Relaxed structures from a DFT study of CO2 adsorbed on Rh(111) precovered with 6.0 CO per nm²

They can include metastable forms and reference structures, such as a clean host or a free molecule. Learned potentials proposed many of the starting structures, and made any amorphous part.

A slab (C7O8Rh64), relaxed in rev-vdW-DF2 with the first 32 atoms held:
79
Lattice="10.7803 0 0 -5.3901 9.336 0 0 0 25" pbc="T T F"
Rh 0 1.556 6
Rh 2.695 1.556 6
Rh 5.39 1.556 6
Rh 8.085 1.556 6
Rh -1.347 3.89 6
Rh 1.347 3.89 6
Rh 4.043 3.89 6
Rh 6.738 3.89 6
Rh -2.695 6.224 6
Rh 0 6.224 6
Rh 2.695 6.224 6
Rh 5.39 6.224 6
Rh -4.043 8.558 6
Rh -1.348 8.558 6
Rh 1.348 8.558 6
Rh 4.043 8.558 6
Rh 1.347 0.778 8.2
Rh 4.043 0.778 8.2
Rh 6.738 0.778 8.2
Rh 9.433 0.778 8.2
Rh 0 3.112 8.2
Rh 2.695 3.112 8.2
Rh 5.39 3.112 8.2
Rh 8.085 3.112 8.2
Rh -1.347 5.446 8.2
Rh 1.347 5.446 8.2
Rh 4.043 5.446 8.2
Rh 6.738 5.446 8.2
Rh -2.695 7.78 8.2
Rh 0 7.78 8.2
Rh 2.695 7.78 8.2
Rh 5.39 7.78 8.2
Rh 2.689 0 10.364
Rh 5.386 0.003 10.383
Rh 8.08 0 10.364
Rh 10.776 0 10.375
Rh 1.345 2.327 10.354
Rh 4.045 2.324 10.361
Rh 6.734 2.325 10.362
Rh 9.434 2.326 10.353
Rh -2.701 4.679 10.368
Rh -0.006 4.682 10.355
Rh 2.689 4.679 10.368
Rh 5.383 4.682 10.353
Rh -1.347 7.005 10.365
Rh 1.344 7.003 10.364
Rh 4.043 7.007 10.367
Rh 6.734 7.005 10.366
Rh -0.013 1.621 12.518
Rh 5.377 1.622 12.549
Rh 2.676 1.55 12.573
Rh 8.08 1.549 12.572
Rh -1.334 3.875 12.589
Rh 1.318 3.875 12.586
Rh 4.054 3.88 12.58
Rh 6.711 3.88 12.576
Rh -2.702 6.204 12.593
Rh 2.688 6.204 12.591
Rh -0.007 6.252 12.578
Rh 5.383 6.252 12.572
Rh -4.057 8.563 12.668
Rh -1.357 8.559 12.664
Rh 1.337 8.56 12.656
Rh 4.037 8.562 12.679
C 2.686 0.028 14.045
C 8.082 0.029 14.046
C 2.69 4.651 13.956
C 8.075 4.651 13.956
C -0.013 7.746 14.067
C 5.378 7.751 14.081
O 5.378 1.82 15.143
O 2.698 4.633 15.141
O 8.059 4.631 15.14
O 2.695 0.169 15.22
O 8.06 0.17 15.221
O -0.009 7.654 15.244
O 5.383 7.619 15.252
C 5.381 1.348 16.222
O 5.385 0.904 17.294

A slab (C7O8Rh64), relaxed in rev-vdW-DF2 with the first 32 atoms held:
79
Lattice="10.7803 0 0 -5.3901 9.336 0 0 0 25" pbc="T T F"
Rh 0 1.556 6
Rh 2.695 1.556 6
Rh 5.39 1.556 6
Rh 8.085 1.556 6
Rh -1.347 3.89 6
Rh 1.347 3.89 6
Rh 4.043 3.89 6
Rh 6.738 3.89 6
Rh -2.695 6.224 6
Rh 0 6.224 6
Rh 2.695 6.224 6
Rh 5.39 6.224 6
Rh -4.043 8.558 6
Rh -1.348 8.558 6
Rh 1.348 8.558 6
Rh 4.043 8.558 6
Rh 1.347 0.778 8.2
Rh 4.043 0.778 8.2
Rh 6.738 0.778 8.2
Rh 9.433 0.778 8.2
Rh 0 3.112 8.2
Rh 2.695 3.112 8.2
Rh 5.39 3.112 8.2
Rh 8.085 3.112 8.2
Rh -1.347 5.446 8.2
Rh 1.347 5.446 8.2
Rh 4.043 5.446 8.2
Rh 6.738 5.446 8.2
Rh -2.695 7.78 8.2
Rh 0 7.78 8.2
Rh 2.695 7.78 8.2
Rh 5.39 7.78 8.2
Rh 2.681 0 10.349
Rh 8.085 0.006 10.351
Rh 10.775 0.002 10.371
Rh -1.35 2.341 10.36
Rh 1.345 2.344 10.37
Rh 4.034 2.342 10.369
Rh 6.731 2.341 10.354
Rh -2.692 4.672 10.38
Rh -0.015 4.67 10.368
Rh 2.684 4.682 10.388
Rh 5.388 4.675 10.368
Rh -1.354 6.999 10.366
Rh 1.34 6.996 10.361
Rh 4.038 6.992 10.377
Rh 6.733 6.997 10.358
Rh -0.003 9.334 10.357
Rh 5.401 1.514 12.53
Rh 8.042 1.571 12.511
Rh 1.359 8.596 12.506
Rh -0.023 1.561 12.593
Rh 2.714 1.561 12.59
Rh 1.338 3.895 12.595
Rh 6.735 3.875 12.596
Rh -2.713 6.247 12.589
Rh -0.001 6.227 12.59
Rh 5.392 6.221 12.588
Rh -4.051 8.564 12.579
Rh -1.361 8.601 12.582
Rh 4.014 8.562 12.592
Rh -1.355 3.865 12.673
Rh 4.034 3.885 12.655
Rh 2.658 6.278 12.693
C -1.361 7.049 13.947
C 2.693 3.068 14.03
C 5.429 4.66 14.001
C 5.383 9.333 13.958
C -1.316 3.722 14.518
C 2.497 6.483 14.523
O -1.338 7.048 15.135
O 5.384 9.333 15.143
O 2.573 3.047 15.205
O 5.506 4.722 15.182
O 5.349 1.364 15.371
C 6.453 1.16 15.714
O -1.293 3.643 15.665
O 2.403 6.602 15.664
O 7.555 0.955 16.038

A slab (C7O8Rh64), relaxed in rev-vdW-DF2 with the first 32 atoms held:
79
Lattice="10.7803 0 0 -5.3901 9.336 0 0 0 25" pbc="T T F"
Rh 0 1.556 6
Rh 2.695 1.556 6
Rh 5.39 1.556 6
Rh 8.085 1.556 6
Rh -1.347 3.89 6
Rh 1.347 3.89 6
Rh 4.043 3.89 6
Rh 6.738 3.89 6
Rh -2.695 6.224 6
Rh 0 6.224 6
Rh 2.695 6.224 6
Rh 5.39 6.224 6
Rh -4.043 8.558 6
Rh -1.348 8.558 6
Rh 1.348 8.558 6
Rh 4.043 8.558 6
Rh 1.347 0.778 8.2
Rh 4.043 0.778 8.2
Rh 6.738 0.778 8.2
Rh 9.433 0.778 8.2
Rh 0 3.112 8.2
Rh 2.695 3.112 8.2
Rh 5.39 3.112 8.2
Rh 8.085 3.112 8.2
Rh -1.347 5.446 8.2
Rh 1.347 5.446 8.2
Rh 4.043 5.446 8.2
Rh 6.738 5.446 8.2
Rh -2.695 7.78 8.2
Rh 0 7.78 8.2
Rh 2.695 7.78 8.2
Rh 5.39 7.78 8.2
Rh -2.689 4.672 10.348
Rh 2.685 -0.001 10.357
Rh 5.396 0.002 10.36
Rh 8.08 -0.001 10.365
Rh -1.342 2.34 10.351
Rh 1.343 2.334 10.368
Rh 4.048 2.338 10.361
Rh 6.726 2.334 10.369
Rh -0.006 4.672 10.368
Rh 2.692 4.674 10.365
Rh 5.381 4.675 10.367
Rh -4.044 7.006 10.371
Rh -1.356 7.006 10.364
Rh 1.35 6.997 10.365
Rh 4.035 7.003 10.371
Rh -5.389 9.335 10.372
Rh 5.351 1.544 12.544
Rh -1.413 3.869 12.514
Rh -0.008 1.595 12.587
Rh 2.706 1.554 12.577
Rh 8.091 1.581 12.585
Rh 4.061 3.892 12.581
Rh 6.758 3.898 12.588
Rh -2.673 6.215 12.591
Rh 2.647 6.21 12.571
Rh -4.063 8.555 12.578
Rh -1.356 8.579 12.574
Rh 1.343 8.587 12.581
Rh 1.343 3.902 12.668
Rh -0.004 6.228 12.68
Rh 5.383 6.238 12.657
Rh 4.041 8.56 12.666
C 8.063 0.026 13.998
C 1.355 2.309 14.003
C 5.398 4.649 13.995
C -1.372 7.032 14.012
C 1.36 5.455 14.085
C 5.403 7.802 14.074
O 5.098 1.4 15.131
O 7.956 0.085 15.177
O 1.375 2.185 15.179
O 5.393 4.536 15.175
O -1.472 7.121 15.187
O 5.51 7.861 15.246
O 1.468 5.518 15.257
C 5.647 1.718 16.123
O 6.179 2.025 17.108

A slab (C7O8Rh64), relaxed in rev-vdW-DF2 with the first 32 atoms held:
79
Lattice="10.7803 0 0 -5.3901 9.336 0 0 0 25" pbc="T T F"
Rh 0 1.556 6
Rh 2.695 1.556 6
Rh 5.39 1.556 6
Rh 8.085 1.556 6
Rh -1.347 3.89 6
Rh 1.347 3.89 6
Rh 4.043 3.89 6
Rh 6.738 3.89 6
Rh -2.695 6.224 6
Rh 0 6.224 6
Rh 2.695 6.224 6
Rh 5.39 6.224 6
Rh -4.043 8.558 6
Rh -1.348 8.558 6
Rh 1.348 8.558 6
Rh 4.043 8.558 6
Rh 1.347 0.778 8.2
Rh 4.043 0.778 8.2
Rh 6.738 0.778 8.2
Rh 9.433 0.778 8.2
Rh 0 3.112 8.2
Rh 2.695 3.112 8.2
Rh 5.39 3.112 8.2
Rh 8.085 3.112 8.2
Rh -1.347 5.446 8.2
Rh 1.347 5.446 8.2
Rh 4.043 5.446 8.2
Rh 6.738 5.446 8.2
Rh -2.695 7.78 8.2
Rh 0 7.78 8.2
Rh 2.695 7.78 8.2
Rh 5.39 7.78 8.2
Rh 4.043 7.002 10.348
Rh -0.001 0.007 10.367
Rh 2.689 0.002 10.36
Rh 8.077 0.007 10.365
Rh -1.349 2.338 10.374
Rh 1.341 2.333 10.355
Rh 4.048 2.334 10.361
Rh 6.731 2.337 10.364
Rh -2.687 4.671 10.364
Rh -0.011 4.67 10.366
Rh 2.692 4.669 10.358
Rh 5.389 4.664 10.361
Rh -4.033 7.004 10.364
Rh -1.367 6.997 10.396
Rh 1.336 7.005 10.365
Rh -0.004 9.331 10.366
Rh 4 3.907 12.548
Rh 2.736 6.24 12.51
Rh 5.357 6.245 12.514
Rh -0.024 1.553 12.576
Rh 2.688 1.579 12.576
Rh 5.384 1.583 12.583
Rh -1.341 3.914 12.584
Rh 1.365 3.882 12.58
Rh 6.727 3.898 12.58
Rh 1.329 8.524 12.586
Rh 4.025 8.547 12.595
Rh -4.058 8.556 12.593
Rh 8.08 1.551 12.664
Rh -2.765 6.2 12.691
Rh 0.013 6.231 12.662
Rh -1.346 8.569 12.663
C 2.668 0.054 13.994
C 9.442 0.751 14.029
C 6.71 2.351 13.996
C 0.039 4.627 13.997
C 0.027 7.806 14.073
C -3.022 6.042 14.516
O 2.568 0.106 15.173
O 9.543 0.71 15.204
O 6.607 2.416 15.177
O 3.921 4.092 15.183
O 0.036 4.518 15.177
O 0.105 7.858 15.249
O -3.161 5.953 15.655
C 3.889 3.335 16.086
O 3.847 2.596 16.981

A slab (C7O8Rh64), relaxed in rev-vdW-DF2 with the first 32 atoms held:
79
Lattice="10.7803 0 0 -5.3901 9.336 0 0 0 25" pbc="T T F"
Rh 0 1.556 6
Rh 2.695 1.556 6
Rh 5.39 1.556 6
Rh 8.085 1.556 6
Rh -1.347 3.89 6
Rh 1.347 3.89 6
Rh 4.043 3.89 6
Rh 6.738 3.89 6
Rh -2.695 6.224 6
Rh 0 6.224 6
Rh 2.695 6.224 6
Rh 5.39 6.224 6
Rh -4.043 8.558 6
Rh -1.348 8.558 6
Rh 1.348 8.558 6
Rh 4.043 8.558 6
Rh 1.347 0.778 8.2
Rh 4.043 0.778 8.2
Rh 6.738 0.778 8.2
Rh 9.433 0.778 8.2
Rh 0 3.112 8.2
Rh 2.695 3.112 8.2
Rh 5.39 3.112 8.2
Rh 8.085 3.112 8.2
Rh -1.347 5.446 8.2
Rh 1.347 5.446 8.2
Rh 4.043 5.446 8.2
Rh 6.738 5.446 8.2
Rh -2.695 7.78 8.2
Rh 0 7.78 8.2
Rh 2.695 7.78 8.2
Rh 5.39 7.78 8.2
Rh -4.037 7.006 10.349
Rh -0.001 0.004 10.371
Rh 2.687 0.004 10.363
Rh 8.078 0.002 10.371
Rh -1.347 2.333 10.372
Rh 1.338 2.334 10.356
Rh 4.048 2.336 10.359
Rh 6.733 2.334 10.364
Rh -2.689 4.674 10.351
Rh -0.004 4.669 10.368
Rh 2.7 4.673 10.361
Rh 5.379 4.668 10.369
Rh -1.353 7.006 10.368
Rh 1.344 7.008 10.366
Rh 4.034 7.008 10.368
Rh 0.003 9.33 10.365
Rh 4.004 3.877 12.541
Rh -2.76 6.204 12.515
Rh -0.02 1.554 12.578
Rh 2.688 1.579 12.571
Rh 5.386 1.585 12.58
Rh -1.355 3.93 12.587
Rh 1.359 3.889 12.577
Rh 6.743 3.916 12.586
Rh 2.715 6.226 12.583
Rh 5.41 6.233 12.59
Rh 1.3 8.544 12.571
Rh -4.02 8.55 12.594
Rh 8.083 1.56 12.667
Rh -0.004 6.237 12.67
Rh -1.352 8.563 12.68
Rh 4.036 8.573 12.656
C 2.671 0.038 14.008
C 6.712 2.359 13.998
C 0.009 4.644 14.003
C 4.05 6.983 14.004
C 9.446 0.805 14.073
C 0.011 7.789 14.086
O 2.579 0.143 15.184
O 9.554 0.861 15.245
O 6.602 2.415 15.177
O 3.746 3.786 15.179
O 0.03 4.516 15.179
O 4.048 6.887 15.182
O 0.119 7.854 15.257
C 3.884 3.191 16.185
O 4.008 2.611 17.184
